Relaxed structures: P63/mcm Nb5N6(10-10) on P4132 Nb3Al2C(100)

2 cells of Nb5N6(10-10) on 2 of Nb3Al2C(100), with [0001] along [011]; the film is strained by −3.6% and −3.7% in the plane and +2.9% along its normal. The learned potential PET-MAD placed the film on the substrate, for up to three pairs of terminations. DFT then relaxed up to 6 Å on each side of the interface, with the rest of the substrate held and the rest of the film rigid, and the same atoms of each slab alone.

The interface (28 Al, 14 C, 72 N and 102 Nb atoms), relaxed in r2SCAN+rVV10:
216
Lattice="7.0812 7.0812 0 -7.0812 7.0812 0 0 0 38.4" pbc="T T F"
C -2.552 4.5 6.523
Nb -5.492 7.45 6.547
Nb 1.589 7.45 6.547
C -2.552 11.582 6.523
Al 0.4 2.97 6.686
Al 0.4 10.052 6.686
Nb -0.827 5.526 6.797
Nb -0.827 12.607 6.797
Nb -4.379 4.99 7.33
Nb 2.702 4.99 7.33
Al -2.957 7.614 7.591
Al 4.124 7.614 7.591
C -6.181 6.184 7.992
C 0.901 6.184 7.992
Nb -2.094 3.253 8.159
Nb -2.094 10.335 8.159
Al 2.28 2.288 8.454
Al 2.28 9.369 8.454
Nb -0.319 0.88 8.591
Nb -0.319 7.962 8.591
Nb 0.309 4.469 9.204
Nb 0.309 11.55 9.204
Al -2.279 5.838 9.406
Al 4.802 5.838 9.406
C -0.85 2.65 9.83
Nb -4.982 6.764 9.797
Nb 2.099 6.764 9.797
C -0.85 9.731 9.83
Al -4.04 4.067 10.187
Al 3.041 4.067 10.187
Nb -2.655 8.532 10.396
Nb 4.426 8.532 10.396
Nb 0.891 2.083 11.013
Nb 0.891 9.165 11.013
Al -0.497 6.584 11.184
Al 6.585 6.584 11.184
Nb -1.454 3.857 11.571
C -4.426 7.966 11.571
C 2.655 7.966 11.571
Nb -1.454 10.938 11.571
Al 1.272 4.813 11.958
Al 1.272 11.894 11.958
Nb -3.224 6.196 12.14
Nb 3.857 6.196 12.14
Nb -3.858 9.732 12.779
Nb 3.22 9.748 12.783
Al 5.808 8.339 12.965
Al -1.279 8.352 12.977
C 4.423 4.433 13.349
Nb -5.613 7.383 13.348
Nb 1.455 7.408 13.346
C -2.639 4.436 13.359
Al 0.494 3.03 13.716
Al 0.494 10.129 13.749
Nb -0.884 5.638 13.946
Nb -0.881 12.693 13.944
Nb -4.417 4.982 14.531
Nb 2.641 4.986 14.523
Al 4.043 7.572 14.715
Al -3.004 7.551 14.791
Nb -2.094 3.227 15.113
C 0.841 6.226 15.14
Nb -2.075 10.287 15.082
C 0.877 13.263 15.139
Al -4.841 9.293 15.473
Al 2.253 9.372 15.522
Nb -0.319 0.88 15.723
Nb -0.357 8.033 15.719
Nb 0.288 4.341 16.201
Nb 0.285 11.482 16.377
Al 4.839 5.883 16.564
Al -2.114 5.891 16.672
Nb 2.091 6.866 16.741
Nb -4.912 6.716 16.765
C -0.952 2.733 17.013
C -1.04 9.876 17.03
Al 3.139 3.937 17.107
Al -3.994 4.064 17.238
Nb 4.42 8.6 17.357
Nb -2.472 8.548 17.91
Nb 0.892 1.978 18.017
Nb 0.829 9.122 18.066
Al -0.053 13.412 18.302
Al 1.238 5.003 18.542
Nb -1.362 3.615 19.145
Nb -1.241 10.92 19.166
N -0.799 8.858 19.53
Nb -0.598 6.735 19.561
N -2.655 7.028 19.558
Nb 1.754 11.518 19.616
N 0.346 0.673 19.692
N 0.779 3.479 19.684
N -3.231 4.196 19.67
N 2.728 5.289 19.741
N 5.649 5.847 19.655
Nb -4.635 7.342 19.683
Nb 2.422 7.317 19.652
N 2.02 9.395 19.739
Nb 2.976 3.226 19.765
Nb 5.332 7.903 19.79
N -1.465 2.461 21.132
N -0.882 5.258 21.095
Nb 4.21 5.549 21.147
Nb -2.86 5.583 21.121
N 0.892 7.12 21.144
N -2.536 10.606 21.122
N 0.222 11.189 21.075
Nb 0.541 2.111 21.237
N -4.968 5.915 21.193
N 3.808 7.644 21.244
Nb -2.331 8.55 21.216
N -4.436 8.796 21.226
Nb 0.544 9.193 21.221
Nb 3.543 9.735 21.215
Nb 1.16 5.022 21.282
Nb 0.051 13.264 21.27
N -3.213 4.184 22.711
N 2.732 5.326 22.74
Nb -0.537 6.747 22.73
N -2.66 7.029 22.729
N 2.012 9.428 22.719
Nb 1.734 11.555 22.733
N 0.325 0.637 22.76
Nb 3.015 3.189 22.758
N 0.871 3.512 22.773
N 5.582 5.872 22.752
Nb 5.266 8.015 22.76
N -0.86 8.873 22.751
Nb 0.598 2.066 24.222
Nb -2.941 5.601 24.186
Nb 4.146 5.608 24.206
Nb 0.59 9.15 24.212
Nb 3.541 9.745 24.24
N -1.442 2.407 24.308
Nb 1.195 5.02 24.256
N -0.902 5.275 24.305
N -4.975 5.942 24.303
N 0.936 7.115 24.301
N 3.801 7.647 24.306
Nb -2.343 8.547 24.253
N -4.442 8.809 24.316
N -2.6 10.647 24.31
N 0.264 11.186 24.302
Nb 0.012 13.282 24.257
N 0.328 0.631 25.8
N 0.872 3.505 25.798
Nb -1.171 3.837 25.845
N -3.213 4.171 25.8
N 2.701 5.332 25.806
N 5.581 5.884 25.799
N -2.669 7.045 25.798
Nb -4.712 7.377 25.845
Nb 2.369 7.377 25.836
N -0.84 8.873 25.806
N 2.04 9.424 25.799
Nb -1.171 10.917 25.836
Nb 2.972 3.24 25.87
Nb -0.569 6.78 25.87
Nb 5.31 7.977 25.865
Nb 1.77 11.518 25.865
N -1.441 2.405 27.367
Nb 1.229 4.979 27.357
N -0.9 5.267 27.369
N -4.981 5.946 27.367
N 0.941 7.109 27.368
N 3.798 7.649 27.366
Nb -2.312 8.52 27.357
N -4.44 8.808 27.369
Nb 3.513 9.777 27.355
N -2.599 10.65 27.368
N 0.258 11.189 27.366
Nb -0.028 13.317 27.355
N 0.338 0.608 28.938
Nb 2.952 3.253 28.862
N 0.862 3.524 28.939
Nb -1.169 3.833 28.861
N -3.203 4.149 28.938
N 2.685 5.344 28.937
N 5.6 5.869 28.937
Nb -0.588 6.793 28.862
N -2.678 7.065 28.939
Nb -4.709 7.373 28.861
Nb 2.369 7.375 28.86
Nb 5.329 7.961 28.858
N -0.856 8.884 28.937
N 2.059 9.41 28.937
Nb -1.172 10.915 28.86
Nb 1.788 11.502 28.858
N 3.831 7.652 30.449
N 0.291 11.192 30.449
N -1.443 2.376 30.453
Nb 1.192 5.017 30.458
N -0.893 5.293 30.454
N -4.984 5.917 30.453
N 0.913 7.101 30.454
Nb -2.349 8.558 30.458
N -4.434 8.834 30.454
Nb 3.551 9.738 30.46
N -2.628 10.642 30.454
Nb 0.011 13.278 30.46
Nb 0.605 2.067 30.595
Nb -2.936 5.607 30.595
Nb 4.143 5.607 30.592
Nb 0.603 9.148 30.592
N 0.27 0.662 31.908
Nb 2.876 3.338 31.889
N 0.934 3.467 31.907
N -3.27 4.203 31.908
N 2.736 5.277 31.904
N 5.543 5.94 31.905
Nb -0.665 6.879 31.889
N -2.607 7.008 31.907
Nb 5.414 7.88 31.887
N -0.805 8.818 31.904
N 2.003 9.481 31.905
Nb 1.873 11.421 31.887

The strained slab of P63/mcm Nb5N6(10-10) alone (72 N and 60 Nb atoms), relaxed in r2SCAN+rVV10:
132
Lattice="7.0812 7.0812 0 -7.0812 7.0812 0 0 0 25.6" pbc="T T F"
N 0.343 0.701 6.63
N 0.789 3.581 6.634
N -3.197 4.241 6.631
N 2.666 5.459 6.629
N 5.547 5.905 6.634
N -2.751 7.122 6.632
N -0.874 8.999 6.63
N 2.007 9.445 6.633
Nb -1.204 3.912 6.722
Nb -4.745 7.452 6.723
Nb 2.337 7.452 6.723
Nb -1.203 10.992 6.722
Nb 2.824 3.426 6.809
Nb -0.718 6.965 6.809
Nb 5.391 7.939 6.806
Nb 1.849 11.479 6.806
Nb 0.565 2.139 8.188
N -1.482 2.506 8.248
N -0.926 5.316 8.249
Nb -2.975 5.681 8.188
Nb 4.105 5.68 8.188
N -5.023 6.046 8.248
N 0.932 7.173 8.249
N 3.742 7.729 8.248
N -4.467 8.857 8.249
Nb 0.565 9.221 8.188
N -2.609 10.714 8.249
N 0.201 11.27 8.248
Nb 1.143 5.104 8.256
Nb -2.398 8.645 8.256
Nb 3.53 9.799 8.255
Nb -0.011 13.339 8.255
N 0.29 0.712 9.776
Nb 2.976 3.271 9.809
N 0.842 3.567 9.777
N -3.25 4.253 9.776
N 2.679 5.405 9.777
N 5.533 5.958 9.777
Nb -0.564 6.811 9.809
N -2.699 7.108 9.777
Nb 5.237 8.091 9.809
N -0.862 8.945 9.777
N 1.993 9.498 9.777
Nb 1.696 11.632 9.809
Nb 0.566 2.139 11.248
Nb -2.975 5.68 11.248
Nb 4.106 5.681 11.249
Nb 0.566 9.221 11.249
N -1.472 2.477 11.349
Nb 1.161 5.085 11.293
N -5.013 6.018 11.349
N 0.902 7.183 11.348
N 3.769 7.72 11.347
Nb -2.379 8.626 11.293
Nb 3.512 9.818 11.291
N -2.638 10.723 11.348
N 0.229 11.26 11.347
Nb -0.029 13.358 11.291
N -0.936 5.345 11.351
N -4.477 8.886 11.351
N 0.294 0.704 12.841
N 0.838 3.578 12.839
N -3.247 4.244 12.841
N 2.667 5.405 12.847
N 5.547 5.956 12.84
N -2.703 7.118 12.839
N -0.874 8.945 12.847
N 2.006 9.497 12.84
Nb 2.938 3.312 12.911
Nb -1.205 3.909 12.885
Nb -0.603 6.853 12.911
Nb 2.335 7.449 12.877
Nb -4.746 7.45 12.885
Nb 5.276 8.05 12.906
Nb -1.205 10.99 12.877
Nb 1.736 11.591 12.906
N -1.475 2.478 14.408
Nb 1.195 5.052 14.398
N -0.934 5.34 14.409
N -5.015 6.019 14.408
N 0.907 7.182 14.409
N 3.764 7.722 14.407
Nb -2.346 8.593 14.398
N -4.474 8.88 14.409
Nb 3.479 9.849 14.396
N -2.633 10.723 14.409
N 0.224 11.262 14.407
Nb -0.062 13.39 14.396
Nb 2.918 3.325 15.903
Nb -1.203 3.906 15.902
Nb -0.622 6.866 15.903
Nb -4.743 7.446 15.902
Nb 2.335 7.448 15.901
Nb 5.295 8.034 15.899
Nb -1.205 10.988 15.901
Nb 1.754 11.575 15.899
N 0.304 0.681 15.979
N 0.828 3.597 15.979
N -3.237 4.221 15.979
N 2.651 5.416 15.978
N 5.566 5.942 15.977
N -2.712 7.138 15.979
N -0.89 8.957 15.978
N 2.025 9.483 15.977
N -1.477 2.449 17.494
Nb 1.157 5.09 17.499
N -0.927 5.366 17.495
N -5.018 5.989 17.494
N 0.879 7.174 17.494
N 3.797 7.724 17.49
Nb -2.383 8.63 17.499
N -4.468 8.906 17.495
Nb 3.517 9.81 17.5
N -2.662 10.715 17.494
N 0.257 11.265 17.49
Nb -0.023 13.351 17.5
Nb 0.571 2.139 17.636
Nb -2.97 5.68 17.636
Nb 4.109 5.68 17.633
Nb 0.569 9.22 17.633
N 0.236 0.735 18.948
Nb 2.842 3.411 18.929
N 0.9 3.54 18.948
N -3.304 4.276 18.948
N 2.702 5.35 18.945
N 5.509 6.013 18.945
Nb -0.699 6.951 18.929
N -2.641 7.08 18.948
Nb 5.38 7.953 18.928
N -0.839 8.891 18.945
N 1.969 9.553 18.945
Nb 1.839 11.493 18.928

The interface (28 Al, 14 C, 72 N and 102 Nb atoms), relaxed in r2SCAN+rVV10:
216
Lattice="7.0812 7.0812 0 -7.0812 7.0812 0 0 0 40.32" pbc="T T F"
Nb -3.674 9.784 7.436
Nb 3.408 9.784 7.436
Al -1.211 1.227 7.532
Al -1.211 8.309 7.532
C -2.685 4.335 7.932
C -2.685 11.416 7.932
Nb -5.634 7.479 8.114
Nb 1.447 7.479 8.114
Al 0.618 3.098 8.185
Al 0.618 10.18 8.185
Nb -1.05 5.552 8.434
Nb -1.05 12.633 8.434
Nb -4.407 5.018 9.074
Nb 2.674 5.018 9.074
Al -3.059 7.577 9.239
Al 4.022 7.577 9.239
C 0.828 6.151 9.57
C 0.828 13.232 9.57
Nb -2.078 3.198 9.723
Nb -2.078 10.279 9.723
Al 2.272 2.285 10.051
Al 2.272 9.366 10.051
Nb -0.31 0.871 10.242
Nb -0.31 7.952 10.242
Nb 0.309 4.458 10.826
Nb 0.309 11.539 10.826
Al -2.277 5.825 11.017
Al 4.804 5.825 11.017
C -0.851 2.649 11.428
Nb -5.009 6.78 11.401
Nb 2.072 6.78 11.401
C -0.85 9.731 11.428
Al -4.047 4.059 11.8
Al 3.035 4.059 11.8
Nb -2.651 8.54 12.015
Nb 4.43 8.54 12.015
Nb 0.885 2.087 12.617
Nb 0.885 9.168 12.617
Al -0.498 6.583 12.799
Al 6.583 6.583 12.799
Nb -1.454 3.857 13.186
C -4.426 7.966 13.186
C 2.655 7.966 13.186
Nb -1.454 10.938 13.186
Al 1.272 4.813 13.573
Al 1.272 11.894 13.573
Nb -3.223 6.22 13.741
Nb 3.862 6.214 13.747
Nb 3.235 9.739 14.372
Nb -3.866 9.753 14.396
Al -1.227 1.28 14.597
Al -1.258 8.352 14.576
C -2.673 4.446 14.942
C 4.415 4.498 14.946
Nb -5.623 7.424 14.966
Nb 1.459 7.404 14.97
Al 0.519 10.14 15.337
Al 0.559 3.044 15.426
Nb -0.815 12.704 15.525
Nb -0.892 5.609 15.552
Nb -4.408 5.051 16.138
Nb 2.638 4.978 16.182
Al 4.083 7.615 16.314
Al -3.049 7.634 16.359
Nb -2.071 10.327 16.616
Nb -2.024 3.225 16.661
C 0.813 6.12 16.724
C -6.143 6.198 16.793
Al 2.286 9.411 17.104
Al 2.304 2.325 17.335
Nb -0.286 8.004 17.297
Nb -0.282 0.79 17.471
Al 4.955 5.833 18.008
Nb 0.293 11.471 17.96
Al -2.166 5.946 18.123
Nb 0.216 4.47 18.211
Nb 2.076 6.966 18.185
C -0.933 2.69 18.399
C -1.003 9.852 18.424
Al -3.885 4.162 18.581
Nb -5.105 6.857 18.679
Al 3.062 4.348 18.836
Nb 4.487 8.404 19.106
Nb -2.47 8.514 19.084
Nb -0.496 6.443 20.33
Nb -0.561 13.493 20.344
Nb -0.151 2.312 20.459
N -0.068 4.406 20.503
N -5.621 5.991 20.638
N -3.873 7.864 20.617
Nb -1.09 10.549 20.567
N 2.699 4.824 20.734
Nb -3.482 5.81 20.743
N 4.502 6.835 20.709
N 0.888 10.281 20.671
N -2.143 2.564 20.78
Nb 2.435 6.847 20.81
N -1.016 8.412 20.772
Nb 2.807 9.915 20.808
Nb -4.123 9.915 20.951
N -0.32 0.739 22.091
N -0.867 12.106 22.114
N 1.407 2.545 22.179
N -3.84 4.304 22.241
Nb 1.112 4.666 22.188
N -1.935 6.086 22.201
N 0.792 6.67 22.179
Nb -5.341 7.547 22.219
Nb 0.557 8.732 22.245
N -2.625 10.197 22.222
Nb 1.107 11.746 22.216
Nb -1.743 4.05 22.25
Nb 4.191 5.218 22.27
Nb -2.356 8.023 22.269
Nb 4.787 8.148 22.276
N 2.664 8.462 22.276
Nb 0.038 2.201 23.753
N -2.087 2.531 23.783
N -0.259 4.335 23.778
N 2.608 4.88 23.755
Nb -3.499 5.745 23.785
N -5.641 6.076 23.757
N 4.454 6.712 23.786
Nb 2.304 7.015 23.789
N -3.828 7.89 23.78
N -0.933 8.438 23.771
N 0.897 10.263 23.751
Nb -1.223 10.564 23.77
Nb 1.19 4.613 25.223
Nb -2.376 8.158 25.239
Nb 4.72 8.157 25.248
Nb 1.176 11.695 25.218
N -0.327 0.738 25.335
N 1.508 2.577 25.328
Nb -1.769 4.023 25.284
N -3.866 4.281 25.34
Nb 4.127 5.207 25.278
N -2.028 6.119 25.34
N 0.835 6.653 25.335
Nb -5.316 7.563 25.276
N 2.678 8.493 25.337
Nb 0.58 8.753 25.274
N -2.696 10.194 25.331
N -0.858 12.035 25.332
N -2.094 2.512 26.827
N -0.264 4.339 26.835
N 2.615 4.891 26.828
N -5.634 6.053 26.827
N 4.444 6.72 26.829
N -3.805 7.88 26.835
N -0.925 8.432 26.828
N 0.903 10.26 26.829
Nb 0.006 2.247 26.899
Nb -3.534 5.788 26.899
Nb -0.596 6.384 26.865
Nb 2.345 6.985 26.894
Nb -4.137 9.925 26.865
Nb 2.945 9.925 26.873
Nb -1.196 10.525 26.894
Nb -0.596 13.466 26.873
N -0.324 0.734 28.397
N 1.517 2.576 28.397
Nb -1.737 3.987 28.386
N -3.865 4.274 28.397
Nb 4.088 5.243 28.384
N -2.024 6.117 28.397
N 0.833 6.656 28.395
Nb -5.277 7.527 28.386
N 2.675 8.494 28.396
Nb 0.548 8.784 28.384
N -2.708 10.197 28.395
N -0.865 12.034 28.396
Nb -0.013 2.26 29.891
Nb -3.554 5.801 29.891
Nb -0.596 6.382 29.889
Nb 2.363 6.968 29.887
Nb -4.137 9.923 29.889
Nb 2.947 9.921 29.89
Nb -1.177 10.509 29.887
Nb -0.593 13.462 29.89
N -2.103 2.531 29.967
N -0.28 4.351 29.966
N 2.635 4.877 29.966
N -5.643 6.072 29.967
N 4.454 6.697 29.967
N -3.821 7.892 29.966
N -0.906 8.417 29.966
N 0.913 10.237 29.967
N -0.318 0.76 31.483
N 1.488 2.568 31.482
Nb -1.774 4.024 31.487
N -3.859 4.3 31.483
Nb 4.127 5.205 31.489
N -2.053 6.109 31.482
N 0.866 6.659 31.478
Nb -5.314 7.565 31.487
N 2.673 8.465 31.482
Nb 0.586 8.745 31.489
N -2.675 10.2 31.478
N -0.868 12.005 31.482
Nb 1.178 4.614 31.621
Nb -2.363 8.155 31.621
Nb 4.721 8.155 31.624
Nb 1.18 11.696 31.624
Nb -0.089 2.345 32.917
N -2.032 2.474 32.936
N -0.229 4.285 32.933
N 2.578 4.947 32.934
Nb -3.63 5.886 32.917
N -5.572 6.015 32.936
N 4.386 6.751 32.937
Nb 2.449 6.887 32.916
N -3.77 7.825 32.933
N -0.963 8.488 32.934
N 0.846 10.291 32.937
Nb -1.092 10.428 32.916

The interface (28 Al, 14 C, 72 N and 102 Nb atoms), relaxed in r2SCAN+rVV10:
216
Lattice="7.0812 7.0812 0 -7.0812 7.0812 0 0 0 40.32" pbc="T T F"
Al -4.86 9.173 7.331
Al 2.221 9.173 7.331
Nb -0.238 0.921 7.555
Nb -0.238 8.002 7.555
Nb 0.284 4.331 8.083
Al -2.228 5.972 8.139
Al 4.853 5.972 8.139
Nb 0.283 11.413 8.083
C -0.903 2.674 8.522
C -0.903 9.755 8.522
Nb -5.025 6.737 8.769
Nb 2.056 6.737 8.769
Al -4.041 4.046 8.906
Al 3.04 4.046 8.906
Nb -2.639 8.597 9.168
Nb 4.442 8.597 9.168
Nb 0.87 2.095 9.861
Nb 0.87 9.177 9.861
Al -0.485 6.569 9.96
Al -0.485 13.65 9.96
Nb -1.438 3.858 10.354
C -4.421 7.979 10.381
C 2.661 7.979 10.381
Nb -1.438 10.939 10.354
Al 1.28 4.802 10.749
Al 1.28 11.883 10.749
Nb -3.22 6.193 10.934
Nb 3.861 6.193 10.934
Nb -3.845 9.734 11.575
Nb 3.236 9.734 11.575
Al -1.275 8.349 11.745
Al 5.806 8.349 11.745
C -2.651 4.428 12.131
Nb -5.623 7.383 12.148
Nb 1.458 7.383 12.148
C -2.651 11.509 12.131
Al 0.497 3.045 12.54
Al 0.497 10.127 12.54
Nb -0.885 5.627 12.707
Nb -0.885 12.709 12.707
Nb -4.426 4.994 13.34
Nb 2.655 4.994 13.34
Al -3.042 7.58 13.522
Al 4.039 7.58 13.522
Nb -2.103 3.235 13.933
C -6.175 6.212 13.946
C 0.858 6.153 13.917
Nb -2.08 10.31 13.905
Al 2.265 2.281 14.338
Al 2.261 9.334 14.29
Nb -0.3 0.905 14.492
Nb -0.319 7.92 14.471
Nb 0.293 4.388 15.139
Nb 0.374 11.508 15.118
Al -2.274 5.832 15.321
Al 4.833 5.808 15.277
C -0.868 9.71 15.618
C -0.905 2.615 15.739
Nb 2.062 6.697 15.651
Nb -4.991 6.798 15.775
Al 3.026 4.07 16.113
Al 3.003 11.105 16.077
Nb 4.394 8.499 16.193
Nb -2.666 8.571 16.262
Nb 0.841 9.059 16.849
Nb 0.868 2.071 17.017
Al -0.45 13.66 17.042
Al -0.531 6.532 17.182
Nb -1.599 3.863 17.338
Nb -1.416 10.996 17.299
C 2.559 7.78 17.411
C -4.345 8.083 17.604
Al 1.133 4.587 17.942
Nb 4.007 6.266 18.049
Al 1.352 11.7 18.015
C -3.531 4.456 18.325
Nb -3.106 6.479 18.419
Nb 3.169 9.536 18.444
Al -1.262 8.634 18.674
Nb -3.76 10.03 18.716
Al -1.358 1.404 18.855
Nb -5.675 7.157 19.076
C -2.043 11.748 19.111
Nb 1.6 6.981 19.249
N -3.993 6.511 20.339
Nb -0.29 11.991 20.41
Nb -0.113 4.999 20.625
Nb -4.103 4.46 20.678
N -1.46 1.764 20.821
Nb 3.974 5.407 20.83
Nb 0.564 2.06 20.853
N -2.062 4.659 20.944
N 1.923 5.386 20.895
N -6.792 6.934 20.859
N 1.515 8.198 20.923
Nb -3.466 8.411 20.899
Nb 3.619 8.504 20.913
N -3.352 10.446 20.863
Nb -0.527 7.923 21.045
N -0.393 10.019 20.962
Nb -5.228 6.609 22.245
N 1.413 11.739 22.172
N 0.258 3.589 22.35
N 3.259 9.989 22.322
N -1.469 12.305 22.264
Nb -1.736 3.197 22.382
N -0.288 6.347 22.404
Nb 1.732 6.719 22.447
N 3.816 7.013 22.36
Nb 5.917 7.278 22.392
N -5.036 8.749 22.352
Nb 1.165 9.712 22.419
Nb -1.845 10.298 22.395
Nb 2.289 3.773 22.454
Nb -2.379 6.123 22.515
N -2.121 8.206 22.473
N -1.504 1.715 23.915
Nb 0.624 2.029 23.929
Nb -4.202 4.309 23.923
N -2.071 4.604 23.948
Nb 4.158 5.58 23.939
N -3.903 6.439 23.941
N -6.719 6.97 23.865
N -0.357 10.013 23.937
N 2.022 5.284 23.969
Nb -0.65 7.862 23.982
N 1.498 8.18 23.961
N -3.251 10.522 23.959
Nb -1.796 3.163 25.386
Nb -5.347 6.714 25.355
Nb 1.75 6.732 25.421
Nb 5.888 7.305 25.43
Nb 1.163 9.674 25.449
Nb -1.791 10.261 25.404
N 0.243 3.506 25.504
Nb 2.338 3.765 25.455
Nb -2.385 6.117 25.466
N -0.287 6.376 25.515
N 3.792 7.048 25.5
N -2.127 8.22 25.514
N -4.994 8.748 25.498
N 3.253 9.919 25.499
N 1.417 11.763 25.493
N -1.453 12.295 25.497
N -1.518 1.736 26.995
N -2.062 4.61 26.993
Nb -0.019 4.942 27.04
N 2.023 5.277 26.995
N -3.891 6.437 27.001
N -6.771 6.989 26.994
N 1.479 8.151 26.993
Nb -3.559 8.482 27.031
Nb 3.522 8.482 27.04
N -0.35 9.978 27.001
N -3.23 10.53 26.994
Nb -0.019 12.022 27.031
Nb 0.581 2.001 27.06
Nb -4.162 4.345 27.065
Nb 4.122 5.542 27.06
Nb -0.621 7.886 27.065
N 0.251 3.511 28.562
Nb 2.379 3.801 28.55
Nb -2.418 6.085 28.552
N -0.29 6.372 28.564
N 3.792 7.051 28.562
Nb 5.919 7.341 28.55
N -2.131 8.215 28.564
N -4.988 8.754 28.561
Nb 1.122 9.625 28.552
N 3.25 9.913 28.564
N 1.41 11.755 28.564
N -1.448 12.295 28.561
N -1.528 1.713 30.133
Nb 0.563 1.985 30.053
Nb -4.142 4.358 30.057
N -2.052 4.63 30.134
Nb -0.021 4.938 30.056
N 2.013 5.254 30.133
Nb 4.103 5.526 30.053
N -3.875 6.449 30.132
N -6.79 6.974 30.132
Nb -0.601 7.899 30.057
N 1.488 8.17 30.134
Nb -3.559 8.48 30.055
Nb 3.519 8.479 30.056
N -0.334 9.989 30.132
N -3.249 10.515 30.132
Nb -0.018 12.021 30.055
N 0.253 3.481 31.648
N -0.297 6.398 31.649
N 3.794 7.022 31.648
N -2.103 8.207 31.649
N -5.021 8.757 31.644
N 3.244 9.939 31.649
N 1.438 11.747 31.649
N -1.48 12.297 31.644
Nb 2.34 3.762 31.655
Nb -2.381 6.122 31.653
Nb 5.881 7.302 31.655
Nb 1.159 9.663 31.653
Nb -1.795 3.172 31.79
Nb -5.333 6.712 31.787
Nb 1.746 6.713 31.79
Nb -1.793 10.253 31.787
N -1.46 1.768 33.103
Nb 0.477 1.904 33.082
Nb -4.066 4.443 33.084
N -2.124 4.572 33.102
N 2.081 5.308 33.103
Nb 4.018 5.445 33.082
N -3.926 6.383 33.099
N -6.733 7.045 33.1
Nb -0.525 7.984 33.084
N 1.417 8.113 33.102
N -0.385 9.923 33.099
N -3.192 10.586 33.1
